Relaxed surfaces of Pd6SnAlSi (P-6)

Miller indices refer to the conventional cell with roughly a = 6.8 Å, c = 3.4 Å. A slab's termination, or an adsorbate's site, needn't be the most stable one. Unless it was free, the lattice is the bulk crystal's, which may come from another functional.

A (11-21) slab (3 Al, 18 Pd, 3 Si and 3 Sn atoms), relaxed in RPBE with the first 9 atoms held:
27
Lattice="7.7682 0 0 -1.6189 7.5976 0 0 0 20.388" pbc="T T F"
Pd 0.741 0.888 9.584
Si 2.265 2.799 9.583
Pd 5.113 6.092 10.11
Pd 4.586 3.279 10.183
Pd 2.224 5.163 10.204
Pd -0.189 3.643 10.455
Pd 3.382 0.527 10.627
Sn 6.149 1.199 10.805
Al -0.109 6.264 10.805
Si 0.591 0.957 7.208
Pd 5.418 6.6 7.301
Pd 2.937 1.426 7.713
Pd 0.755 3.341 7.755
Pd 3.622 4.245 7.807
Pd 6.091 1.708 8.071
Sn 2.912 6.888 8.15
Al 6.163 4.342 8.341
Pd 0.234 6.222 8.285
Pd 2.094 2.672 12.034
Si 3.653 4.553 12.205
Pd 5.977 5.034 12.535
Pd 0.473 0.227 12.573
Pd 3.637 6.925 12.551
Pd 1.182 5.392 12.821
Pd 4.765 2.342 12.899
Al 2.964 0.377 13.066
Sn -0.304 2.928 13.298

A (11-21) slab (3 Al, 18 Pd, 3 Si and 3 Sn atoms), relaxed in RPBE with the first 14 atoms held:
27
Lattice="7.7682 0 0 -1.6189 7.5976 0 0 0 20.388" pbc="T T F"
Si 0.591 0.957 5.958
Pd 5.418 6.6 6.051
Pd 2.937 1.426 6.463
Pd 0.755 3.341 6.505
Pd 3.622 4.245 6.557
Pd 6.091 1.708 6.821
Sn 2.912 6.888 6.9
Pd 0.234 6.222 7.035
Al 6.163 4.342 7.091
Pd 0.741 0.888 8.334
Si 2.265 2.799 8.333
Pd 4.586 3.279 8.933
Pd 5.113 6.092 8.86
Pd 2.224 5.163 8.954
Pd 3.446 0.546 9.175
Pd -0.191 3.602 9.183
Sn 6.157 1.138 9.577
Al -0.15 6.204 9.564
Pd 2.047 2.563 10.757
Si 3.594 4.446 10.98
Pd 3.57 6.828 11.24
Pd 0.409 0.135 11.331
Pd 5.923 4.938 11.267
Pd 4.721 2.254 11.63
Pd 1.14 5.275 11.562
Al 2.919 0.271 11.653
Sn -0.346 2.846 12.049

A (11-21) slab (3 Al, 18 Pd, 3 Si and 3 Sn atoms), relaxed in RPBE with the first 16 atoms held:
27
Lattice="7.7682 0 0 -1.6189 7.5976 0 0 0 20.388" pbc="T T F"
Sn -0.304 2.928 5.84
Al 2.964 0.377 6.072
Pd 4.765 2.342 6.239
Pd 1.182 5.392 6.317
Pd 0.473 0.227 6.565
Pd 5.977 5.034 6.603
Pd 3.637 6.925 6.588
Si 3.653 4.553 6.933
Pd 2.094 2.672 7.104
Sn 6.149 1.199 8.333
Al -0.109 6.264 8.333
Pd 3.382 0.527 8.511
Pd -0.189 3.643 8.683
Pd 2.224 5.163 8.934
Pd 4.586 3.279 8.955
Pd 5.113 6.092 9.028
Pd 0.756 0.925 9.443
Si 2.258 2.844 9.578
Al 6.162 4.348 10.799
Pd 0.215 6.274 10.846
Pd 6.109 1.701 11.048
Sn 2.905 6.895 10.984
Pd 3.615 4.253 11.334
Pd 2.944 1.443 11.407
Pd 0.742 3.349 11.397
Si 0.608 0.925 11.841
Pd 5.399 6.587 11.852

A (11-21) slab with O added as an adsorbate (3 Al, 1 O, 18 Pd, 3 Si and 3 Sn atoms), relaxed in RPBE with the first 16 atoms held:
28
Lattice="7.7682 0 0 -1.6189 7.5976 0 0 0 20.388" pbc="T T F"
Sn -0.304 2.928 5.84
Al 2.964 0.377 6.072
Pd 4.765 2.342 6.239
Pd 1.182 5.392 6.317
Pd 0.473 0.227 6.565
Pd 5.977 5.034 6.603
Pd 3.637 6.925 6.588
Si 3.653 4.553 6.933
Pd 2.094 2.672 7.104
Sn 6.149 1.199 8.333
Al -0.109 6.264 8.333
Pd 3.382 0.527 8.511
Pd -0.189 3.643 8.683
Pd 2.224 5.163 8.934
Pd 4.586 3.279 8.955
Pd 5.113 6.092 9.028
Si 2.248 2.829 9.535
Pd 0.746 0.905 9.566
Al 6.178 4.384 10.771
Pd 0.276 6.243 10.819
Sn 2.966 6.922 10.961
Pd 6.145 1.774 11.052
Pd 3.044 1.517 11.347
Pd 3.666 4.319 11.314
Pd 0.821 3.467 11.384
Pd 5.441 6.547 11.897
Si 0.729 1.167 12.014
O 0.347 0.282 13.296

A (11-21) slab with O added as an adsorbate (3 Al, 1 O, 18 Pd, 3 Si and 3 Sn atoms), relaxed in RPBE with the first 16 atoms held:
28
Lattice="7.7682 0 0 -1.6189 7.5976 0 0 0 20.388" pbc="T T F"
Sn -0.304 2.928 5.84
Al 2.964 0.377 6.072
Pd 4.765 2.342 6.239
Pd 1.182 5.392 6.317
Pd 0.473 0.227 6.565
Pd 5.977 5.034 6.603
Pd 3.637 6.925 6.588
Si 3.653 4.553 6.933
Pd 2.094 2.672 7.104
Sn 6.149 1.199 8.333
Al -0.109 6.264 8.333
Pd 3.382 0.527 8.511
Pd -0.189 3.643 8.683
Pd 2.224 5.163 8.934
Pd 4.586 3.279 8.955
Pd 5.113 6.092 9.028
Pd 0.756 0.926 9.519
Si 2.222 2.839 9.562
Al 6.162 4.296 10.773
Pd 0.185 6.253 10.875
Sn 2.873 6.881 10.964
Pd 6.112 1.633 11.057
Pd 3.045 1.484 11.341
Pd 3.613 4.254 11.322
Pd 0.719 3.383 11.389
Si 0.56 0.731 11.935
Pd 5.332 6.454 11.884
O 1.256 1.674 13.046

A (11-21) slab with CO added as an adsorbate (3 Al, 1 C, 1 O, 18 Pd, 3 Si and 3 Sn atoms), relaxed in RPBE with the first 16 atoms held:
29
Lattice="7.7682 0 0 -1.6189 7.5976 0 0 0 20.388" pbc="T T F"
Sn -0.304 2.928 5.84
Al 2.964 0.377 6.072
Pd 4.765 2.342 6.239
Pd 1.182 5.392 6.317
Pd 0.473 0.227 6.565
Pd 5.977 5.034 6.603
Pd 3.637 6.925 6.588
Si 3.653 4.553 6.933
Pd 2.094 2.672 7.104
Sn 6.149 1.199 8.333
Al -0.109 6.264 8.333
Pd 3.382 0.527 8.511
Pd -0.189 3.643 8.683
Pd 2.224 5.163 8.934
Pd 4.586 3.279 8.955
Pd 5.113 6.092 9.028
Pd 0.765 0.932 9.413
Si 2.263 2.837 9.571
Al 6.182 4.336 10.773
Pd 0.198 6.268 10.844
Sn 2.908 6.909 10.937
Pd 6.119 1.664 11.034
Pd 2.912 1.402 11.416
Pd 0.725 3.302 11.395
Pd 3.608 4.199 11.434
Si 0.583 0.845 11.806
Pd 5.37 6.525 11.902
C 3.604 4.164 13.353
O 3.607 4.103 14.506

A (11-21) slab with CO added as an adsorbate (3 Al, 1 C, 1 O, 18 Pd, 3 Si and 3 Sn atoms), relaxed in RPBE with the first 16 atoms held:
29
Lattice="7.7682 0 0 -1.6189 7.5976 0 0 0 20.388" pbc="T T F"
Sn -0.304 2.928 5.84
Al 2.964 0.377 6.072
Pd 4.765 2.342 6.239
Pd 1.182 5.392 6.317
Pd 0.473 0.227 6.565
Pd 5.977 5.034 6.603
Pd 3.637 6.925 6.588
Si 3.653 4.553 6.933
Pd 2.094 2.672 7.104
Sn 6.149 1.199 8.333
Al -0.109 6.264 8.333
Pd 3.382 0.527 8.511
Pd -0.189 3.643 8.683
Pd 2.224 5.163 8.934
Pd 4.586 3.279 8.955
Pd 5.113 6.092 9.028
Pd 0.772 0.934 9.43
Si 2.243 2.833 9.556
Al 6.137 4.314 10.793
Pd 0.154 6.284 10.86
Pd 6.071 1.599 11.029
Sn 2.837 6.861 11.05
Pd 0.656 3.266 11.39
Pd 3.505 4.159 11.39
Pd 2.874 1.444 11.573
Si 0.501 0.791 11.807
Pd 5.313 6.447 11.936
C 3.394 3 13.013
O 3.506 2.898 14.172
